Relaxed surfaces of ZnBe3Te4 (I212121)

Miller indices refer to the conventional cell with roughly a = 5.8 Å, b = 5.8 Å, c = 23.1 Å. A slab's termination, or an adsorbate's site, needn't be the most stable one. Unless it was free, the lattice is the bulk crystal's, which may come from another functional.

A (014) slab (30 Be, 40 Te and 10 Zn atoms), relaxed in r2SCAN:
80
Lattice="5.7704 0 0 0 32.6603 0 0 0 22.645" pbc="T T F"
Te 1.505 5.914 6.815
Te 1.384 10.384 7.025
Te 1.65 26.636 7.019
Te 1.317 18.251 7.143
Te 1.351 22.629 7.111
Te 1.404 1.955 7.199
Te 1.478 14.339 7.198
Te 1.417 30.65 7.25
Zn 2.556 8.152 7.534
Be 2.559 3.97 7.693
Be 2.603 12.311 7.743
Zn 2.54 20.434 7.694
Be 2.601 24.566 7.725
Be 2.57 16.349 7.801
Be 2.608 28.666 7.806
Be 2.564 32.644 7.862
Zn 0.162 6.07 9.076
Be 0.128 10.259 9.132
Te 4.523 12.307 9.157
Be 0.095 14.373 9.231
Be 0.106 22.444 9.225
Te 4.445 24.437 9.21
Zn 0.169 26.603 9.195
Be 0.068 2.021 9.265
Te 4.339 3.976 9.271
Te 4.47 8.252 9.251
Te 4.401 16.366 9.319
Be 0.104 18.358 9.279
Be 0.103 30.678 9.335
Te 4.426 0.02 9.363
Te 4.497 20.409 9.36
Te 4.388 28.714 9.373
Be 3.01 8.138 11.233
Te 1.532 10.112 11.178
Be 2.955 0.078 11.342
Te 1.471 2.068 11.322
Be 2.955 4.059 11.303
Te 1.595 6.105 11.302
Zn 2.975 12.288 11.27
Te 1.443 14.418 11.327
Be 2.972 16.372 11.333
Te 1.544 18.398 11.322
Be 2.972 20.425 11.312
Te 1.443 22.378 11.318
Te 1.595 30.691 11.343
Zn 2.975 24.509 11.375
Be 3.01 28.658 11.412
Te 1.532 26.685 11.467
Te 4.426 4.117 13.282
Be 0.103 6.118 13.31
Te 4.388 8.083 13.272
Te 4.497 16.388 13.285
Te 4.401 20.431 13.326
Te 4.339 0.16 13.374
Be 0.068 2.115 13.38
Te 4.445 12.36 13.435
Be 0.106 14.353 13.42
Be 0.104 18.439 13.366
Be 0.095 22.424 13.414
Te 4.47 28.544 13.394
Zn 0.169 10.194 13.45
Te 4.523 24.49 13.488
Be 0.128 26.538 13.513
Zn 0.162 30.727 13.569
Be 2.564 4.153 14.783
Be 2.608 8.131 14.839
Be 2.57 20.448 14.844
Be 2.601 12.231 14.92
Be 2.603 24.486 14.902
Be 2.559 0.166 14.952
Zn 2.54 16.362 14.951
Zn 2.556 28.645 15.111
Te 1.404 2.181 15.446
Te 1.417 6.147 15.395
Te 1.478 22.457 15.447
Te 1.351 14.168 15.534
Te 1.317 18.545 15.502
Te 1.65 10.161 15.626
Te 1.384 26.412 15.62
Te 1.505 30.882 15.83

A (104) slab (30 Be, 40 Te and 10 Zn atoms), relaxed in r2SCAN:
80
Lattice="5.7812 0 0 0 32.6298 0 0 0 22.6813" pbc="T T F"
Te 2.705 27.534 6.945
Te 3.068 7.18 6.953
Te 3.045 11.266 7.033
Te 2.773 31.86 7.037
Te 2.884 3.152 7.134
Te 2.865 23.17 7.142
Te 2.842 15.271 7.355
Te 2.905 19.227 7.351
Zn 4.01 25.421 7.609
Zn 3.978 29.666 7.574
Be 4.004 1.141 7.733
Be 4.054 5.144 7.728
Be 4.064 9.214 7.709
Be 4.025 13.273 7.869
Be 4.054 21.243 7.861
Be 4.025 17.236 7.971
Be 1.563 27.573 9.115
Te 0.084 1.035 9.236
Be 1.54 3.04 9.196
Zn 1.622 7.136 9.155
Zn 1.607 11.271 9.239
Be 1.568 23.367 9.212
Te 0.261 25.471 9.182
Te 0.148 29.608 9.245
Be 1.532 31.665 9.15
Te 0.081 5.013 9.278
Te 0.005 9.2 9.336
Te 0.171 21.336 9.277
Te 0.027 13.356 9.439
Be 1.524 15.304 9.435
Be 1.544 19.285 9.399
Te 0.084 17.297 9.475
Be 4.408 1.031 11.221
Te 3.016 3.064 11.206
Te 2.918 27.678 11.194
Be 4.416 29.646 11.2
Te 2.953 31.658 11.195
Be 4.455 5.073 11.286
Te 3.118 7.131 11.341
Te 2.841 23.446 11.341
Zn 4.436 25.53 11.259
Be 4.455 9.188 11.395
Zn 4.436 21.361 11.423
Te 3.016 11.198 11.475
Be 4.408 13.23 11.46
Te 2.953 15.233 11.486
Be 4.416 17.245 11.481
Te 2.918 19.213 11.488
Te 0.027 0.906 13.242
Te 0.084 29.594 13.206
Be 1.524 31.587 13.246
Te 0.005 5.061 13.345
Be 1.544 27.607 13.282
Zn 1.607 2.991 13.443
Te 0.081 9.249 13.404
Te 0.084 13.226 13.445
Te 0.148 17.283 13.436
Te 0.171 25.555 13.404
Zn 1.622 7.125 13.526
Be 1.54 11.222 13.485
Be 1.532 15.226 13.531
Te 0.261 21.421 13.499
Be 1.568 23.524 13.469
Be 1.563 19.318 13.566
Be 4.025 29.655 14.71
Be 4.025 0.988 14.813
Be 4.054 25.648 14.82
Be 4.004 13.121 14.948
Be 4.064 5.047 14.972
Be 4.054 9.117 14.954
Zn 3.978 17.226 15.108
Zn 4.01 21.471 15.073
Te 2.905 27.664 15.33
Te 2.842 31.62 15.327
Te 2.884 11.11 15.548
Te 2.865 23.722 15.539
Te 3.045 2.996 15.648
Te 2.773 15.031 15.644
Te 3.068 7.081 15.728
Te 2.705 19.358 15.736

A (110) slab (18 Be, 24 Te and 6 Zn atoms), relaxed in r2SCAN with the first 16 atoms held:
48
Lattice="8.1682 0 0 -4.0841 11.532 0 0 0 24.6613" pbc="T T F"
Te 5.003 0 11.214
Be 3.061 1.495 11.314
Zn 7.145 1.484 11.314
Te 0.997 5.766 11.336
Te 5.126 5.766 11.291
Be 3.061 7.136 11.314
Be -1.023 7.184 11.314
Te 1.119 0 11.413
Te 3.087 2.989 13.264
Te 3.156 8.543 13.334
Te -1.041 2.989 13.447
Be 1.023 4.348 13.356
Be 5.107 4.396 13.356
Te -1.111 8.543 13.378
Be -3.061 10.037 13.356
Zn 1.023 10.048 13.356
Te -3.188 11.499 6.889
Te 1.033 5.687 7.145
Te 1.129 11.335 7.13
Te 5.086 5.731 7.184
Zn 3.061 1.082 7.654
Be 7.138 1.075 7.698
Be -1.002 6.775 7.771
Be 3.037 6.814 7.787
Te -1.019 2.978 9.148
Be 1.012 4.393 9.237
Be 5.101 4.373 9.235
Be 1.013 10.06 9.222
Zn -3.069 10.152 9.151
Te -0.95 8.595 9.29
Te 2.982 8.601 9.348
Te 3.046 3.001 9.362
Te 0.941 0.051 15.297
Te 1.039 5.781 15.326
Te 5.101 5.781 15.384
Be -1.014 7.164 15.426
Be 3.07 7.185 15.424
Te 5.193 0.025 15.531
Be 7.148 1.515 15.463
Zn 3.069 1.578 15.514
Be 1.032 4.02 16.934
Be 1.06 9.629 16.926
Be 5.113 3.987 16.952
Zn -3.073 9.644 16.966
Te -0.997 2.876 17.516
Te -0.897 8.435 17.522
Te 2.963 8.384 17.563
Te 3.059 3.024 17.72

A (015) slab (36 Be, 48 Te and 12 Zn atoms), relaxed in r2SCAN with the first 36 atoms held:
96
Lattice="11.5408 0 0 2.8852 18.4898 0 0 0 25.077" pbc="T T F"
Te 4.328 4.629 10.565
Te 10.098 4.629 10.565
Zn 5.77 2.464 10.736
Zn 11.541 2.464 10.736
Te 4.248 0.357 10.98
Te 10.018 0.357 10.98
Be 2.885 16.908 11.172
Be 8.656 16.908 11.172
Te 7.245 14.894 11.379
Te 13.015 14.894 11.379
Be 2.885 12.88 11.585
Be 8.656 12.88 11.585
Te 7.133 10.941 11.777
Te 12.903 10.941 11.777
Zn 2.885 8.834 12.021
Zn 8.656 8.834 12.021
Te 1.443 6.668 12.192
Te 7.213 6.668 12.192
Be 2.885 4.717 12.547
Be 8.656 4.717 12.547
Te 1.523 2.693 12.844
Te 7.293 2.693 12.844
Be 2.885 0.648 13.012
Be 8.656 0.648 13.012
Te 4.296 17.153 13.181
Te 10.066 17.153 13.181
Be 5.77 15.169 13.351
Be 11.541 15.169 13.351
Te 4.408 13.123 13.518
Te 10.178 13.123 13.518
Be 5.77 11.1 13.816
Be 11.541 11.1 13.816
Te 4.328 9.148 14.171
Te 10.098 9.148 14.171
Zn 5.77 6.983 14.341
Zn 11.541 6.983 14.341
Te 12.608 14.197 7.187
Te 7.032 14.392 7.239
Te 7.143 10.393 7.702
Te 12.903 10.375 7.699
Zn 2.855 15.75 7.74
Te 1.254 6.479 8.027
Te 7.041 6.458 8.041
Be 8.134 12.536 8.048
Be 2.438 12.426 8.095
Te 1.301 2.133 8.379
Te 7.091 2.06 8.445
Be 2.494 8.454 8.517
Be 8.252 8.465 8.517
Zn 2.449 4.376 8.837
Zn 8.195 4.321 8.855
Te 9.984 16.67 9.103
Be 2.547 0.435 9.34
Be 5.956 14.586 9.296
Te 4.506 16.713 9.295
Be 8.207 0.215 9.428
Be 11.436 14.733 9.421
Te 4.293 12.678 9.582
Te 10.044 12.667 9.573
Be 5.764 10.669 9.692
Be 11.52 10.69 9.723
Te 4.418 8.612 9.917
Te 10.189 8.618 9.92
Be 5.792 6.579 10.144
Be 11.557 6.584 10.151
Te 4.287 4.849 14.555
Te 10.047 4.854 14.559
Be 5.786 2.897 14.821
Be 11.548 2.903 14.821
Te 4.351 0.894 14.958
Te 10.114 0.904 14.964
Be 2.841 17.374 15.213
Be 8.649 17.378 15.24
Te 7.131 15.412 15.39
Te 12.869 15.448 15.394
Be 2.445 9.163 15.628
Zn 2.781 13.239 15.649
Be 8.326 8.975 15.718
Te 7.36 11.186 15.74
Zn 8.986 13.461 15.841
Te 12.783 11.157 15.954
Be 8.255 5.047 16.1
Be 2.48 5.091 16.076
Be 2.475 1.123 16.427
Be 8.23 1.091 16.44
Te 1.487 7.189 16.544
Te 7.229 7.131 16.608
Te 7.096 3.141 16.89
Te 1.335 3.166 16.877
Be 5.323 15.69 16.922
Be 11.045 15.6 17.022
Zn 5.744 12.266 17.259
Te 4.183 17.726 17.256
Te 9.957 17.706 17.279
Te 10.144 13.745 18.049
Te 4.108 13.91 17.994
